Relaxed crystal structures

OsSbP (P21/c), relaxed in r2SCAN:
{"group": "P2_1/c", "cell": {"a": 6.351, "b": 6.316, "c": 6.345, "beta": 121.77}, "sites": [["Os", "4e", 0.2731, 0.0127, 0.2549], ["Sb", "4e", 0.1676, 0.6262, 0.3204], ["P", "4e", 0.3452, 0.3568, 0.149]]}

OsSbAs (P21/c), relaxed in r2SCAN:
{"group": "P2_1/c", "cell": {"a": 6.51, "b": 6.471, "c": 6.508, "beta": 122.33}, "sites": [["Os", "4e", 0.2636, 0.0065, 0.2555], ["Sb", "4e", 0.165, 0.6337, 0.3318], ["As", "4e", 0.3424, 0.359, 0.1557]]}

OsSbAs (P2/m), relaxed in r2SCAN:
{"group": "P2/m", "cell": {"a": 8.631, "b": 3.147, "c": 8.631, "beta": 97.24}, "sites": [["Os", "2m", 0.2614, 0, 0.7677], ["Os", "2n", 0.2519, 0.5, 0.2344], ["Sb", "2m", 0.6606, 0, 0.5185], ["Sb", "2n", 0.0218, 0.5, 0.6683], ["As", "2m", 0.1583, 0, 0.0218], ["As", "2n", 0.5182, 0.5, 0.1465]]}

OsSbAs (P212121), relaxed in r2SCAN:
{"group": "P2_12_12_1", "cell": {"a": 5.715, "b": 6.472, "c": 6.257}, "sites": [["Os", "4a", 0.2586, 0.0062, 0.8738], ["Sb", "4a", 0.088, 0.6341, 0.8739], ["As", "4a", 0.4408, 0.3598, 0.8763]]}
